Relaxed structures from a DFT study of an N dangling bond (backed by two Ga and one Al) near the interface of Si3N4 on the polar faces of Al0.25Ga0.75N

They can include metastable forms and reference structures, such as a clean host or a free molecule. Learned potentials proposed many of the starting structures, and made any amorphous part.

A reaction's end (Al20Ga55H23N146Si50), relaxed in r2SCAN:
294
Lattice="11.4786 0 0 -0.4415 11.4701 0 -0.3003 -0.2072 23.7841" pbc="T T T"
N 10.213 1.186 0.42
N 0.057 6.602 0.54
N 7.55 10.452 0.453
N 9.166 4.391 0.681
N 6.97 1.986 0.767
N 3.816 2.698 0.844
N 0.734 3.5 0.833
N 6.069 5.013 0.786
N 10.576 9.654 0.803
N 4.249 11.054 0.774
N 1.636 0.395 0.932
N 3.071 5.75 0.946
N 8.388 7.271 0.9
N 2.064 8.878 0.855
N 5.027 7.973 0.991
Ga 6.931 8.595 0.988
Ga 6.615 0.205 1.232
Ga 8.724 2.475 1.204
Al 9.213 10.942 1.205
Al 0.397 1.653 1.335
Ga 5.674 3.161 1.411
Ga 10.941 4.847 1.405
Ga 1.795 7.019 1.393
Ga 10.181 7.82 1.363
Al 0.826 10.181 1.445
Ga 3.347 0.887 1.464
Ga 2.55 4.061 1.48
Ga 7.817 5.525 1.488
Al 4.714 6.207 1.514
Ga 3.822 9.325 1.543
N 9.201 10.911 3.133
N 6.535 0.159 3.23
N 8.786 2.497 3.217
N 6.929 8.593 3.206
N 0.346 1.73 3.253
N 10.954 4.828 3.312
N 10.104 7.828 3.293
N 0.849 10.067 3.338
N 3.48 0.942 3.393
N 5.649 3.29 3.36
N 2.556 4.031 3.421
N 7.807 5.514 3.388
N 4.8 6.277 3.408
N 1.727 7.093 3.383
N 3.866 9.316 3.446
Ga 7.425 10.357 3.844
Ga 1.674 0.433 3.93
Ga 10.074 1.206 3.896
Ga 6.993 1.957 3.865
Ga 9.191 4.262 3.949
Ga 8.277 7.365 3.885
Al 5.238 8.068 3.925
Ga 10.52 9.644 3.903
Ga 3.893 2.737 3.998
Ga 0.784 3.49 3.969
Al 6.075 5.021 3.99
Al 3.023 5.805 3.952
Ga -0.045 6.59 3.999
Al 2.12 8.84 4.014
Ga 4.364 11.132 3.991
N 5.197 8.116 5.835
N 7.41 10.431 5.838
N 1.686 0.447 5.894
N 10.086 1.206 5.857
N 6.981 1.929 5.856
N 3.887 2.736 5.935
N 0.763 3.526 5.922
N 9.245 4.282 5.895
N 6.099 5.019 5.867
N 2.983 5.828 5.866
N -0.043 6.543 5.944
N 8.317 7.355 5.851
N 2.151 8.836 5.907
N 10.521 9.643 5.856
N 4.373 11.12 5.951
Al 6.551 0.188 6.493
Ga 0.368 1.719 6.548
Ga 8.749 2.477 6.485
Ga 5.671 3.232 6.521
Ga 2.56 4.034 6.528
Al 10.972 4.786 6.521
Ga 7.869 5.556 6.47
Ga 4.772 6.316 6.495
Al 1.708 7.082 6.499
Ga 10.088 7.863 6.499
Ga 6.969 8.633 6.466
Al 3.899 9.351 6.486
Ga 0.816 10.131 6.541
Ga 9.184 10.898 6.503
Ga 3.454 0.944 6.552
N 6.537 0.203 8.406
N 8.751 2.492 8.434
N 10.985 4.783 8.417
N 7.824 5.551 8.414
N 1.718 7.087 8.386
N 10.095 7.903 8.45
N 6.941 8.619 8.421
N 3.922 9.321 8.388
N 3.42 0.988 8.518
N 0.409 1.691 8.521
N 5.631 3.271 8.484
N 2.606 3.996 8.487
N 4.824 6.312 8.463
N 0.837 10.182 8.515
N 9.201 10.906 8.466
Ga 9.189 4.304 9.015
Al 6.104 5.027 9.034
Ga -0.051 6.6 9.019
Ga 8.307 7.355 9.001
Al 5.221 8.085 9.014
Ga 4.312 11.123 9.05
Ga 10.078 1.225 9.094
Ga 6.978 1.983 9.079
Al 3.897 2.745 9.094
Ga 0.835 3.508 9.128
Ga 3.02 5.808 9.084
Ga 2.154 8.852 9.098
Ga 7.422 10.398 9.067
Al 1.712 0.445 9.158
Ga 10.547 9.684 9.169
N 9.187 4.314 10.943
N 6.124 5.002 10.936
N -0.024 6.646 10.946
N 8.338 7.382 10.915
N 5.211 8.089 10.906
N 10.063 1.295 11.044
N 3.9 2.76 10.996
N 2.966 5.843 11.036
N 7.427 10.409 11.034
N 4.267 11.046 10.998
N 1.683 0.453 11.086
N 7.037 1.975 11.056
N 0.815 3.495 11.131
N 2.18 8.806 11.072
N 10.552 9.752 11.197
Ga 10.961 4.868 11.516
Ga 6.465 0.163 11.593
Al 0.347 1.706 11.646
Al 8.782 2.58 11.572
Ga 5.668 3.227 11.617
Ga 7.856 5.624 11.579
Ga 4.784 6.279 11.556
Ga 10.089 7.902 11.601
Ga 6.981 8.597 11.56
Al 3.928 9.267 11.598
Ga 3.474 0.964 11.702
Al 1.667 7.072 11.669
Ga 9.127 11.024 11.743
Ga 2.605 4.057 11.774
Ga 0.94 10.116 11.852
H 0.22 1.515 13.226
H 3.717 1.116 13.28
N 6.102 0.011 13.432
N 8.936 2.956 13.381
N 10.788 5.212 13.447
N 8.071 5.789 13.501
N 5.017 6.132 13.459
N 1.393 7.159 13.547
N 9.985 7.832 13.503
N 6.98 8.308 13.457
N 4.06 8.704 13.559
N 5.583 3.15 13.722
N 2.964 4.287 13.651
N 9.021 0.004 13.804
N 1.574 9.838 13.808
H 6.559 3.399 13.926
H -0.018 4.547 13.861
Si 9.142 4.578 13.93
H 4.257 9.645 13.944
Si 8.387 7.436 14.021
Si -0.217 6.852 14.111
Si 5.496 7.641 14.059
Si 4.568 4.671 14.204
H 0.451 2.669 14.288
Si 2.384 8.353 14.312
H 9.328 10.984 14.349
Si 5.62 1.352 14.454
Si 6.963 11.184 14.502
Si 8.842 1.729 14.559
N 0.561 3.404 15
Si 2.185 3.911 15.112
Si 0.898 10.618 15.098
N 7.268 1.395 15.155
N 1.536 0.82 15.366
N 10.672 10.67 15.521
N 9.204 4.335 15.6
N 3.385 2.754 15.704
N 8.456 7.883 15.74
N 4.673 0.481 15.785
N 10.1 1.854 15.76
N 5.7 7.689 15.778
N 6.604 10.204 15.834
N 4.723 4.857 15.938
N -0.383 6.802 15.868
Si 10.62 3.474 16.019
N 2.812 8.062 16.009
Si -0.092 0.829 16.123
Si 3.035 1.191 16.132
H 9.045 5.13 16.203
N 1.964 5.265 16.242
Si 7.04 8.62 16.364
N 1.278 10.037 16.74
Si 4.559 3.366 16.827
Si 9.81 7.601 16.751
Si 4.373 7.953 16.761
Si 5.28 10.886 16.813
H 6.451 2.086 16.945
Si 3.457 5.412 17.049
Si 0.513 5.762 16.993
Si -0.372 10.22 17.141
Si 2.502 9.185 17.444
N 4.237 9.598 17.403
N 11.076 4.223 17.465
N 5.716 2.395 17.587
N 2.595 1.361 17.778
H 6.795 6.1 17.754
N 10.304 8.935 17.791
N -0.14 0.339 17.852
N 9.397 6.451 17.948
N 4.061 6.718 17.96
N 6.831 0.134 18.107
N 3.516 4.023 18.05
N 7.068 8.809 18.097
H 1.991 0.65 18.161
H 8.781 2.15 18.408
N 0.627 6.754 18.431
Si 7.931 6.033 18.682
Si 2.707 2.739 18.776
Si 10.06 3.906 18.904
Si 7.348 10.392 18.877
Si 5.874 1.319 19.031
N 9.63 2.225 18.967
N 8.362 4.467 19.222
Si 10.594 6.511 19.206
N 2.092 8.869 19.183
Si 10.364 0.709 19.27
N 8.989 10.699 19.36
Si 10.105 9.324 19.489
Si 4.283 6.289 19.677
Si 6.521 8.184 19.676
N 1.372 3.051 19.836
Si 1.615 7.284 19.792
N 4.983 -0.09 19.866
N 3.916 2.263 19.898
N 10.951 4.982 19.929
N 5.435 4.907 20.025
N 2.577 5.879 20.133
N 9.938 7.777 20.147
N 7.513 6.896 20.165
N 4.892 7.941 20.153
N 2.134 0.339 20.34
N 6.439 2.481 20.264
Si 7.12 4.068 20.315
N 6.689 9.773 20.372
Si 1.68 10.079 20.421
Si 1.155 4.671 20.469
N -0.051 9.914 20.464
Si 3.762 0.738 20.644
Si 4.915 3.371 20.625
Si 4.764 9.74 20.637
Si 1.127 1.619 20.898
N 10.989 0.991 20.975
H -0.41 10.736 20.968
H 7.732 0.945 21.347
Si 8.767 7.351 21.29
N 0.718 7.378 21.42
H 0.174 8.241 21.382
N 3.061 9.861 21.536
N 8.349 0.413 21.966
N 7.34 4.355 22.051
N 0.797 4.834 22.18
N 9.566 6.048 22.219
N 8.423 8.85 22.159
N 4.028 0.939 22.326
N 4.488 3.628 22.266
N 5.384 10.088 22.323
Si 7.255 10.239 22.269
Si 9.79 1.311 22.376
N 1.659 2.297 22.396
N 10.11 3.077 22.367
H 5.394 6.114 22.398
Si -0.128 6.244 22.515
Si 8.95 4.411 22.703
Si 5.735 4.75 22.82
H 5.504 9.102 22.75
Si 3.85 10.817 22.834
Si 3.397 2.414 22.915
Si 0.369 3.361 22.897
H 6.34 8.044 23.116
H 8.748 8.715 23.105
H 1.849 8.654 23.619
H 10.422 9.454 23.574
H 8.131 6.909 23.682
H 4.601 7.675 23.766

A reaction's end (Al20Ga55H23N146Si50), relaxed in r2SCAN:
294
Lattice="11.4786 0 0 -0.4415 11.4701 0 -0.3003 -0.2072 23.7841" pbc="T T T"
N 10.205 1.2 0.451
N 0.067 6.615 0.541
N 9.172 4.38 0.682
N 6.975 1.978 0.775
N 3.825 2.704 0.839
N 0.737 3.511 0.838
N 6.086 5.027 0.788
N 10.559 9.676 0.837
N 4.292 11.071 0.772
N 1.628 0.41 0.946
N 3.074 5.75 0.946
N 2.067 8.898 0.861
N 8.444 7.253 0.988
N 5.019 7.982 0.996
N 7.498 10.486 0.969
Ga 6.932 8.565 1.116
Ga 8.729 2.482 1.241
Al 9.258 10.984 1.337
Ga 6.528 0.274 1.439
Ga 3.353 0.888 1.442
Al 0.4 1.675 1.354
Ga 5.681 3.183 1.407
Ga 10.945 4.862 1.407
Ga 1.81 7.032 1.387
Ga 10.206 7.832 1.397
Ga 2.557 4.064 1.48
Ga 7.837 5.52 1.507
Al 4.715 6.224 1.502
Ga 3.836 9.343 1.536
Al 0.828 10.193 1.455
N 8.786 2.503 3.249
N 9.234 10.929 3.237
N 0.349 1.747 3.271
N 10.959 4.839 3.317
N 10.122 7.845 3.33
N 6.935 8.592 3.276
N 6.516 0.197 3.372
N 3.482 0.95 3.386
N 5.656 3.303 3.364
N 2.564 4.039 3.423
N 7.815 5.516 3.41
N 4.805 6.29 3.406
N 1.736 7.102 3.385
N 0.859 10.077 3.351
N 3.874 9.33 3.451
Ga 1.68 0.446 3.934
Ga 10.088 1.23 3.948
Ga 6.995 1.997 3.935
Ga 8.293 7.365 3.914
Al 5.237 8.075 3.948
Ga 7.433 10.368 3.894
Ga 3.898 2.742 3.998
Ga 0.793 3.505 3.978
Ga 9.2 4.273 3.967
Al 6.076 5.035 3.997
Al 3.031 5.814 3.95
Ga -0.032 6.598 4.011
Al 2.13 8.848 4.018
Ga 10.545 9.649 3.953
Ga 4.336 11.139 4.042
N 1.69 0.456 5.903
N 10.092 1.221 5.898
N 6.987 1.949 5.904
N 3.892 2.742 5.939
N 0.769 3.534 5.931
N 9.253 4.289 5.912
N 6.101 5.028 5.876
N 2.988 5.834 5.868
N 8.327 7.358 5.877
N 5.195 8.123 5.856
N 2.156 8.842 5.915
N 10.534 9.649 5.896
N 7.416 10.438 5.879
N -0.034 6.547 5.957
N 4.364 11.126 5.991
Al 6.551 0.197 6.515
Ga 8.758 2.491 6.517
Ga 5.667 3.247 6.541
Ga 2.566 4.041 6.532
Al 10.98 4.793 6.533
Ga 7.872 5.56 6.482
Ga 4.774 6.322 6.505
Al 1.715 7.088 6.505
Ga 10.098 7.865 6.519
Ga 6.973 8.635 6.482
Al 3.898 9.354 6.508
Ga 9.193 10.906 6.528
Ga 3.451 0.956 6.571
Ga 0.379 1.729 6.566
Ga 0.828 10.14 6.559
N 6.539 0.208 8.425
N 10.991 4.784 8.427
N 7.827 5.552 8.424
N 1.723 7.091 8.391
N 6.943 8.62 8.435
N 3.924 9.322 8.405
N 3.421 0.995 8.533
N 0.416 1.694 8.537
N 8.756 2.497 8.459
N 5.63 3.276 8.498
N 2.609 3.999 8.492
N 4.826 6.313 8.471
N 10.102 7.905 8.466
N 0.846 10.189 8.531
N 9.206 10.91 8.486
Ga 9.195 4.309 9.025
Al 6.107 5.03 9.04
Ga -0.044 6.6 9.025
Ga 8.311 7.356 9.006
Al 5.223 8.086 9.021
Ga 10.084 1.228 9.108
Ga 6.98 1.989 9.089
Al 3.898 2.751 9.105
Ga 0.84 3.511 9.137
Ga 3.022 5.81 9.087
Ga 2.156 8.854 9.108
Ga 7.426 10.4 9.075
Ga 4.311 11.126 9.056
Al 1.717 0.45 9.175
Ga 10.554 9.688 9.178
N 6.128 5.001 10.937
N -0.019 6.642 10.949
N 8.342 7.381 10.918
N 5.211 8.086 10.911
N 3.902 2.762 11.005
N 9.192 4.312 10.95
N 2.965 5.84 11.036
N 7.43 10.409 11.04
N 4.263 11.047 11.001
N 1.689 0.455 11.104
N 10.068 1.294 11.055
N 7.039 1.977 11.063
N 0.817 3.494 11.137
N 2.18 8.805 11.078
N 10.557 9.754 11.203
Ga 10.965 4.867 11.521
Ga 4.784 6.272 11.548
Ga 6.465 0.164 11.584
Al 8.785 2.578 11.575
Ga 5.671 3.23 11.622
Ga 7.859 5.62 11.575
Ga 10.096 7.901 11.593
Ga 6.982 8.596 11.555
Al 3.928 9.266 11.599
Ga 3.481 0.967 11.709
Al 0.35 1.707 11.658
Al 1.67 7.07 11.67
Ga 9.13 11.023 11.747
Ga 2.604 4.057 11.778
Ga 0.942 10.115 11.86
H 0.219 1.516 13.236
H 3.755 1.132 13.291
N 6.092 0.005 13.416
N 8.94 2.95 13.383
N 10.791 5.205 13.449
N 5.008 6.114 13.448
N 6.978 8.288 13.446
N 8.072 5.775 13.493
N 1.394 7.154 13.544
N 9.991 7.823 13.489
N 4.058 8.696 13.552
N 5.576 3.148 13.721
N 2.954 4.279 13.653
N 9.02 0.002 13.8
N 1.576 9.835 13.81
H 6.55 3.396 13.937
H -0.017 4.54 13.865
Si 9.145 4.57 13.929
H 4.262 9.632 13.942
Si 8.394 7.42 13.996
Si 5.488 7.622 14.035
Si -0.215 6.846 14.106
Si 4.558 4.66 14.204
H 0.442 2.66 14.289
Si 2.382 8.348 14.309
H 9.32 10.977 14.348
Si 5.595 1.346 14.431
Si 6.955 11.19 14.478
Si 8.834 1.726 14.56
N 0.552 3.394 15.003
N 7.254 1.39 15.137
Si 2.175 3.903 15.113
Si 0.901 10.615 15.099
N 1.53 0.817 15.367
N 10.674 10.661 15.521
N 9.199 4.329 15.599
N 3.373 2.747 15.705
N 5.687 7.661 15.749
N 8.464 7.866 15.706
N 4.656 0.471 15.767
N 10.091 1.845 15.766
N 6.588 10.186 15.786
N 4.714 4.846 15.938
N -0.382 6.8 15.861
Si 10.613 3.467 16.022
N 2.805 8.054 16.003
Si -0.097 0.822 16.122
Si 3.024 1.187 16.139
H 9.044 5.128 16.199
N 1.956 5.261 16.236
Si 7.033 8.596 16.282
Si 9.807 7.596 16.736
Si 4.37 7.938 16.741
N 1.287 10.037 16.744
Si 4.542 3.357 16.832
Si 5.266 10.874 16.77
H 6.426 2.075 16.912
Si 3.448 5.405 17.045
Si 0.508 5.76 16.989
Si -0.364 10.214 17.139
Si 2.508 9.175 17.444
N 4.246 9.583 17.382
N 11.072 4.222 17.463
N 5.705 2.382 17.573
H 6.796 6.075 17.72
N 2.593 1.365 17.786
N 10.304 8.929 17.781
N -0.143 0.331 17.851
N 9.395 6.446 17.932
N 4.057 6.712 17.949
N 6.855 0.134 18.025
N 3.497 4.018 18.049
N 7.088 8.776 17.999
H 2.036 0.63 18.193
N 0.621 6.755 18.427
H 8.756 2.151 18.47
Si 7.931 6.009 18.652
Si 7.385 10.374 18.71
Si 2.672 2.748 18.786
Si 10.064 3.899 18.904
Si 5.916 1.296 18.999
N 9.639 2.22 18.971
N 8.356 4.452 19.21
Si 10.586 6.512 19.195
N 2.106 8.861 19.186
Si 10.366 0.703 19.265
N 8.985 10.686 19.348
Si 10.125 9.315 19.481
Si 6.494 8.151 19.557
Si 4.275 6.289 19.671
N 4.969 -0.045 19.787
N 1.298 3.041 19.817
Si 1.611 7.28 19.791
N 10.932 4.991 19.928
N 3.812 2.322 19.974
N 5.429 4.92 20.018
N 2.568 5.872 20.129
N 7.505 6.904 20.113
N 9.933 7.775 20.14
N 4.894 7.948 20.114
N 6.398 2.49 20.231
N 6.662 9.769 20.16
Si 7.109 4.056 20.303
N 2.14 0.333 20.358
Si 1.719 10.078 20.43
Si 1.128 4.664 20.468
N -0.027 9.902 20.453
Si 3.772 0.761 20.643
Si 4.892 3.388 20.618
Si 4.763 9.764 20.642
Si 1.127 1.611 20.905
N 10.985 0.954 20.989
H -0.389 10.719 20.963
Si 8.742 7.351 21.263
N 0.716 7.382 21.418
H 0.178 8.249 21.378
N 3.138 9.889 21.524
Si 7.214 10.242 21.722
N 8.344 0.379 21.979
N 7.345 4.342 22.04
N 8.372 8.922 22.034
N 0.776 4.839 22.179
N 9.547 6.066 22.22
N 5.527 10.249 22.209
H 7.55 0.943 22.312
N 4.057 0.956 22.323
N 4.505 3.654 22.273
Si 9.817 1.293 22.371
N 1.663 2.308 22.393
N 10.112 3.064 22.365
H 5.441 6.142 22.402
Si -0.136 6.257 22.517
Si 8.948 4.409 22.703
Si 5.75 4.767 22.82
Si 4.035 10.848 22.813
Si 3.417 2.423 22.904
Si 0.373 3.363 22.901
H 8.577 8.871 23.023
H 6.541 8.126 23.303
H 1.86 8.684 23.625
H 10.371 9.49 23.604
H 8.122 6.963 23.762
H 4.7 7.775 23.759
H 7.019 10.379 23.764

A reaction's end (Al20Ga55H23N146Si50), relaxed in r2SCAN:
294
Lattice="11.4786 0 0 -0.4415 11.4701 0 -0.3003 -0.2072 23.7841" pbc="T T T"
H 7.259 10.304 0.001
N 10.192 1.202 0.461
N 0.043 6.629 0.544
N 9.168 4.413 0.679
N 6.983 1.978 0.782
N 3.823 2.703 0.838
N 0.743 3.52 0.835
N 6.081 5.018 0.779
N 2.119 8.894 0.842
N 10.557 9.676 0.816
N 4.304 11.07 0.773
N 1.631 0.412 0.942
N 3.095 5.796 0.949
N 8.305 7.363 0.929
N 5.219 8.038 0.948
N 7.463 10.412 0.986
Ga 8.737 2.495 1.234
Al 0.399 1.675 1.346
Ga 10.143 7.856 1.336
Al 9.244 10.964 1.299
Ga 6.536 0.27 1.415
Ga 3.355 0.882 1.438
Ga 5.678 3.175 1.409
Ga 10.947 4.871 1.399
Ga 1.789 7.044 1.378
Al 0.831 10.183 1.407
Ga 2.572 4.089 1.457
Ga 7.827 5.562 1.455
Al 4.753 6.26 1.462
Ga 6.978 8.626 1.541
Ga 3.887 9.332 1.51
N 8.785 2.513 3.246
N 9.221 10.935 3.221
N 0.353 1.751 3.264
N 10.96 4.843 3.311
N 10.099 7.838 3.294
N 0.854 10.072 3.32
N 6.523 0.201 3.365
N 3.486 0.948 3.383
N 5.655 3.314 3.362
N 2.57 4.05 3.405
N 7.818 5.542 3.374
N 4.817 6.321 3.381
N 1.732 7.109 3.374
N 6.944 8.608 3.449
N 3.889 9.32 3.431
Ga 1.678 0.441 3.916
Ga 10.092 1.238 3.935
Ga 6.995 2.007 3.929
Al 3.035 5.823 3.929
Ga 10.54 9.648 3.925
Ga 3.895 2.748 3.989
Ga 0.798 3.513 3.964
Ga 9.198 4.281 3.951
Al 6.081 5.05 3.979
Ga -0.037 6.605 3.992
Ga 8.328 7.339 3.978
Al 5.21 8.074 4.014
Al 2.129 8.853 3.999
Ga 7.452 10.431 3.965
Ga 4.341 11.142 4.036
N 1.689 0.457 5.889
N 10.093 1.224 5.889
N 6.985 1.953 5.9
N 3.89 2.746 5.931
N 0.77 3.54 5.919
N 9.249 4.296 5.9
N 6.103 5.038 5.862
N 2.993 5.84 5.852
N -0.035 6.555 5.942
N 8.332 7.356 5.912
N 5.188 8.126 5.893
N 2.158 8.849 5.9
N 10.531 9.649 5.878
N 7.418 10.452 5.917
N 4.366 11.127 5.986
Al 6.544 0.21 6.531
Ga 8.758 2.495 6.511
Ga 5.665 3.254 6.534
Ga 2.564 4.047 6.524
Al 10.979 4.798 6.522
Ga 7.87 5.553 6.497
Ga 4.77 6.316 6.518
Al 1.717 7.092 6.493
Ga 10.11 7.871 6.53
Ga 6.973 8.64 6.503
Al 3.889 9.363 6.523
Ga 0.826 10.143 6.549
Ga 9.207 10.913 6.54
Ga 3.448 0.96 6.563
Ga 0.38 1.734 6.556
N 6.534 0.213 8.434
N 10.989 4.788 8.417
N 7.824 5.551 8.432
N 1.723 7.093 8.381
N 6.943 8.623 8.447
N 3.919 9.327 8.412
N 3.419 0.998 8.525
N 0.415 1.697 8.527
N 8.755 2.499 8.453
N 5.628 3.28 8.491
N 2.608 4.003 8.484
N 4.825 6.313 8.476
N 10.104 7.909 8.472
N 0.843 10.19 8.521
N 9.21 10.912 8.491
Ga 9.197 4.309 9.028
Al 6.105 5.03 9.05
Ga -0.041 6.6 9.026
Ga 8.313 7.357 9.013
Al 5.22 8.088 9.028
Ga 10.085 1.233 9.109
Ga 6.979 1.995 9.091
Al 3.896 2.753 9.102
Ga 0.839 3.514 9.132
Ga 3.018 5.812 9.089
Ga 2.151 8.855 9.112
Ga 7.426 10.406 9.083
Ga 4.307 11.132 9.064
Al 1.715 0.451 9.169
Ga 10.556 9.691 9.188
N 6.127 5 10.943
N -0.018 6.641 10.948
N 8.342 7.38 10.921
N 5.209 8.086 10.914
N 3.901 2.763 11.001
N 9.193 4.312 10.95
N 2.963 5.84 11.036
N 7.429 10.41 11.044
N 4.261 11.048 11.004
N 1.685 0.453 11.094
N 10.067 1.295 11.053
N 7.038 1.98 11.062
N 0.816 3.494 11.132
N 2.178 8.805 11.078
N 10.556 9.754 11.207
Ga 10.965 4.866 11.526
Ga 6.463 0.166 11.587
Al 8.784 2.579 11.578
Ga 5.668 3.228 11.629
Ga 7.859 5.619 11.581
Ga 4.782 6.272 11.554
Ga 10.097 7.9 11.6
Ga 6.982 8.595 11.561
Al 3.927 9.267 11.605
Ga 3.474 0.967 11.711
Al 0.349 1.706 11.654
Al 1.669 7.069 11.674
Ga 2.603 4.056 11.78
Ga 9.129 11.024 11.755
Ga 0.942 10.115 11.866
H 0.223 1.51 13.231
H 3.721 1.125 13.288
N 6.092 0.011 13.418
N 8.94 2.948 13.383
N 6.979 8.284 13.448
N 10.791 5.202 13.452
N 8.073 5.772 13.496
N 5.006 6.112 13.451
N 1.394 7.151 13.546
N 9.991 7.819 13.492
N 4.057 8.695 13.554
N 5.575 3.144 13.723
N 2.952 4.277 13.653
N 9.021 -0.001 13.799
N 1.574 9.832 13.81
H 6.548 3.395 13.937
H -0.018 4.536 13.871
Si 9.146 4.568 13.934
H 4.26 9.63 13.948
Si 8.394 7.417 14.004
Si 5.488 7.621 14.041
Si -0.214 6.843 14.113
Si 4.555 4.659 14.207
H 0.44 2.654 14.292
Si 2.382 8.345 14.313
Si 5.604 1.346 14.444
H 9.321 10.974 14.351
Si 6.956 11.187 14.48
Si 8.838 1.724 14.563
N 0.55 3.391 15.002
N 7.259 1.388 15.141
Si 2.172 3.9 15.114
Si 0.896 10.608 15.102
N 1.527 0.811 15.365
N 10.67 10.655 15.524
N 9.2 4.324 15.603
N 3.372 2.742 15.703
N 8.465 7.86 15.71
N 4.658 0.469 15.766
N 10.094 1.841 15.765
N 5.688 7.658 15.752
N 6.587 10.181 15.783
N 4.71 4.841 15.939
N -0.382 6.795 15.865
Si 10.614 3.462 16.027
N 2.805 8.049 16.003
Si -0.098 0.816 16.126
Si 3.022 1.181 16.136
H 9.039 5.118 16.209
N 1.952 5.256 16.238
Si 7.036 8.593 16.289
Si 9.807 7.59 16.746
Si 4.369 7.933 16.744
N 1.284 10.029 16.744
Si 4.54 3.351 16.833
Si 5.267 10.869 16.773
H 6.429 2.076 16.922
Si 3.443 5.398 17.047
Si 0.504 5.755 16.997
Si -0.367 10.207 17.145
Si 2.507 9.17 17.447
N 4.243 9.58 17.38
N 11.074 4.214 17.467
N 5.702 2.378 17.577
H 6.807 6.071 17.732
N 2.588 1.355 17.782
N 10.302 8.924 17.787
N -0.143 0.327 17.853
N 9.402 6.437 17.939
N 4.053 6.704 17.947
N 6.851 0.131 18.023
N 3.493 4.009 18.049
N 7.09 8.777 18
H 2.028 0.62 18.186
N 0.619 6.747 18.434
H 8.738 2.151 18.502
Si 7.938 6.015 18.673
Si 7.377 10.372 18.72
Si 2.673 2.734 18.785
Si 10.061 3.895 18.908
Si 5.914 1.288 19.006
N 9.639 2.216 18.971
N 8.357 4.448 19.217
Si 10.582 6.511 19.212
N 2.107 8.853 19.185
Si 10.361 0.696 19.266
N 8.982 10.683 19.345
Si 10.119 9.308 19.492
Si 6.51 8.142 19.563
Si 4.277 6.285 19.669
N 4.983 -0.059 19.805
N 1.309 3.032 19.825
Si 1.61 7.273 19.793
N 10.937 4.982 19.933
N 3.824 2.293 19.958
N 5.42 4.904 20.017
N 2.57 5.866 20.131
N 7.52 6.902 20.122
N 4.901 7.934 20.106
N 6.407 2.485 20.232
N 9.937 7.773 20.153
N 6.647 9.771 20.164
Si 7.1 4.063 20.3
N 2.143 0.321 20.361
Si 1.723 10.065 20.433
Si 1.133 4.659 20.47
N -0.023 9.899 20.45
Si 3.775 0.739 20.646
Si 4.893 3.364 20.607
Si 4.797 9.751 20.649
Si 1.126 1.598 20.904
N 10.984 0.952 20.988
H -0.384 10.706 20.974
Si 8.74 7.434 21.316
N 0.718 7.377 21.423
H 0.175 8.241 21.38
N 3.152 9.871 21.523
Si 7.303 10.165 21.74
N 8.355 0.356 21.974
N 7.324 4.354 22.046
N 8.354 8.884 22.115
N 0.779 4.835 22.184
N 9.547 6.061 22.222
N 5.556 10.18 22.247
N 4.054 0.923 22.33
H 7.541 0.909 22.263
N 4.499 3.589 22.267
Si 9.804 1.287 22.359
N 1.655 2.292 22.397
N 10.1 3.062 22.373
H 5.218 6 22.384
H 6.069 7.292 22.406
Si -0.154 6.251 22.504
H 6.5 7.874 22.568
Si 8.945 4.433 22.69
Si 5.72 4.699 22.816
Si 4.059 10.819 22.806
Si 3.405 2.386 22.902
Si 0.365 3.358 22.895
H 1.9 8.666 23.605
H 10.182 9.439 23.575
H 7.966 7.253 23.7
H 4.94 7.887 23.713
